Relaxed crystal structures

Pr2BeSb4 (P-4m2), relaxed in r2SCAN+rVV10:
{"group": "P-4m2", "cell": {"a": 4.337, "c": 9.865}, "sites": [["Pr", "2g", 0, 0.5, 0.2398], ["Be", "1a", 0, 0, 0], ["Sb", "1c", 0.5, 0.5, 0.5], ["Sb", "1d", 0, 0, 0.5], ["Sb", "2g", 0, 0.5, 0.8701]]}

Li3PrSb2 (P-3m1), relaxed in r2SCAN+rVV10:
{"group": "P-3m1", "cell": {"a": 4.596, "c": 7.371}, "sites": [["Pr", "1a", 0, 0, 0], ["Sb", "2d", "1/3", "2/3", 0.2576], ["Li", "2d", "1/3", "2/3", 0.6443], ["Li", "1b", 0, 0, 0.5]]}

Li2PrSb2 (P4/nmm), relaxed in r2SCAN+rVV10:
{"group": "P4/nmm", "origin": 2, "cell": {"a": 4.616, "c": 10.939}, "sites": [["Pr", "2c", 0.25, 0.25, 0.2685], ["Li", "2a", 0.75, 0.25, 0], ["Sb", "2b", 0.75, 0.25, 0.5], ["Sb", "2c", 0.25, 0.25, 0.8538], ["Li", "2c", 0.25, 0.25, 0.6211]]}

Li2PrSb2 (P-3m1), relaxed in r2SCAN+rVV10:
{"group": "P-3m1", "cell": {"a": 4.552, "c": 7.51}, "sites": [["Pr", "1a", 0, 0, 0], ["Sb", "2d", "1/3", "2/3", 0.2464], ["Li", "2d", "1/3", "2/3", 0.6233]]}

Li4PrZnSb3 (R3m), relaxed in r2SCAN+rVV10:
{"group": "R3m", "cell": {"a": 4.57, "c": 33.081}, "sites": [["Pr", "3a", 0, 0, 0], ["Sb", "3a", 0, 0, 0.7211], ["Sb", "3a", 0, 0, 0.4988], ["Sb", "3a", 0, 0, 0.2738], ["Li", "3a", 0, 0, 0.4137], ["Zn", "3a", 0, 0, 0.801], ["Li", "3a", 0, 0, 0.1879], ["Li", "3a", 0, 0, 0.5857], ["Li", "3a", 0, 0, 0.8912]]}

Li5PrZnSb3 (R3m), relaxed in r2SCAN+rVV10:
{"group": "R3m", "cell": {"a": 4.61, "c": 33.136}, "sites": [["Pr", "3a", 0, 0, 0], ["Sb", "3a", 0, 0, 0.7254], ["Sb", "3a", 0, 0, 0.4965], ["Sb", "3a", 0, 0, 0.2751], ["Zn", "3a", 0, 0, 0.4089], ["Li", "3a", 0, 0, 0.8081], ["Li", "3a", 0, 0, 0.1915], ["Li", "3a", 0, 0, 0.5885], ["Li", "3a", 0, 0, 0.8952], ["Li", "3a", 0, 0, 0.1079]]}

Li2PrZnSb2 (P3m1), relaxed in r2SCAN+rVV10:
{"group": "P3m1", "cell": {"a": 4.595, "c": 7.228}, "sites": [["Pr", "1a", 0, 0, 0], ["Sb", "1b", "1/3", "2/3", 0.2717], ["Sb", "1c", "2/3", "1/3", 0.7351], ["Li", "1b", "1/3", "2/3", 0.6628], ["Zn", "1c", "2/3", "1/3", 0.343], ["Li", "1a", 0, 0, 0.5128]]}

LiPrZnSb2 (P21/m), relaxed in r2SCAN+rVV10:
{"group": "P2_1/m", "cell": {"a": 7.855, "b": 4.527, "c": 7.32, "beta": 90.67}, "sites": [["Pr", "2e", 0.7497, 0.25, -0.0028], ["Zn", "2e", 0.1022, 0.25, 0.3543], ["Sb", "2e", 0.0775, 0.25, 0.7295], ["Li", "2e", 0.4176, 0.25, 0.6235], ["Sb", "2e", 0.4222, 0.25, 0.2466]]}

Li4PrZnSb3 (R3m), relaxed in r2SCAN+rVV10:
{"group": "R3m", "cell": {"a": 4.56, "c": 33.884}, "sites": [["Pr", "3a", 0, 0, 0], ["Sb", "3a", 0, 0, 0.7278], ["Sb", "3a", 0, 0, 0.5005], ["Sb", "3a", 0, 0, 0.2827], ["Zn", "3a", 0, 0, 0.4214], ["Li", "3a", 0, 0, 0.1204], ["Li", "3a", 0, 0, 0.2012], ["Li", "3a", 0, 0, 0.5879], ["Li", "3a", 0, 0, 0.8174]]}

Li4PrZnSb3 (R3m), relaxed in r2SCAN:
{"group": "R3m", "cell": {"a": 4.581, "c": 34.009}, "sites": [["Pr", "3a", 0, 0, 0], ["Sb", "3a", 0, 0, 0.7273], ["Sb", "3a", 0, 0, 0.5005], ["Sb", "3a", 0, 0, 0.2831], ["Li", "3a", 0, 0, 0.4138], ["Zn", "3a", 0, 0, 0.8077], ["Li", "3a", 0, 0, 0.1082], ["Li", "3a", 0, 0, 0.2025], ["Li", "3a", 0, 0, 0.5885]]}
